Relaxed point defects in Pb2ZrTiO6 (P4mm)

Each is one defect in a periodic cell, named by the atoms that it adds and removes. Nearby atoms may have rearranged, and its site needn't be the most stable one. Unless it was free, the lattice is the bulk crystal's, which may come from another functional.

One interstitial N atom (NO48Pb16Ti8Zr8, net moment 1 μB), relaxed in r2SCAN with the lattice free:
81
Lattice="11.3022 -0.0262 0.0021 -0.0262 11.3022 -0.002 -5.6363 -5.6397 8.7142" pbc="T T T"
Pb 8.468 5.67 0.006
Pb 5.659 8.479 0.007
Pb 11.256 8.458 0.006
Pb 8.447 11.267 0.007
O 1.39 4.261 1.248
O 4.241 1.409 1.291
O 1.449 1.469 1.439
O 4.182 4.202 1.439
O 7.112 1.458 1.517
O 9.842 1.454 1.536
O 7.092 4.179 1.534
O 9.828 4.178 1.52
O 1.447 7.125 1.518
O 4.17 7.111 1.534
O 4.167 9.841 1.515
O 7.091 9.836 1.55
O 1.446 9.861 1.532
Ti 2.815 2.835 1.63
O 7.096 7.109 1.554
O 9.825 7.101 1.572
O 9.818 9.83 1.554
Zr 0.005 0.018 1.891
Zr 5.644 0.007 1.887
Ti 8.471 2.818 1.944
Zr 5.632 5.646 1.891
Zr -0.005 5.655 1.88
Ti 2.806 8.482 1.942
Ti 8.457 8.469 1.975
O 3.291 2.359 3.474
N 2.355 3.295 3.479
O 8.448 2.818 3.69
O 2.806 8.505 3.688
O 8.449 8.477 3.723
O -0.002 0.002 3.869
O 5.61 0.04 3.869
O 0.071 5.58 3.863
O 5.648 5.652 3.869
Pb 2.838 -0.124 4.342
Pb 5.775 2.812 4.342
Pb -0.036 2.873 4.349
Pb 2.777 5.687 4.349
Pb -0.017 -2.792 4.376
Pb 5.682 -2.847 4.375
Pb -2.805 -0.005 4.373
Pb 8.443 5.668 4.376
O 1.471 1.492 5.844
O 4.158 4.18 5.844
O 1.457 -1.458 5.897
O 4.19 -1.463 5.887
O 7.114 -1.463 5.913
O -1.451 -1.443 5.898
O -1.478 1.461 5.911
O 4.18 1.47 5.937
O 7.114 1.46 5.887
O -1.481 4.213 5.892
O 7.109 4.193 5.897
O -1.478 7.129 5.895
O 1.438 7.131 5.892
O 4.189 7.128 5.911
O 7.094 7.101 5.898
O 1.449 4.201 5.993
Ti -2.821 -2.804 6.327
Ti 2.833 -2.832 6.316
Zr 0.024 0.04 6.262
Zr 5.624 0.027 6.252
Ti -2.819 2.844 6.314
Zr 0.004 5.647 6.269
Zr 5.611 5.627 6.262
Ti 2.826 2.824 6.359
O -2.821 -2.805 8.079
O 2.829 -2.822 8.056
O -2.83 2.847 8.054
O 2.837 2.813 8.1
O 0.053 0.061 8.224
O 5.57 0.08 8.213
O 0.046 5.605 8.225
O 5.589 5.597 8.224
Pb 0.078 -2.838 8.663
Pb 5.587 -2.808 8.653
Pb -2.844 0.09 8.651
Pb -2.814 5.599 8.661
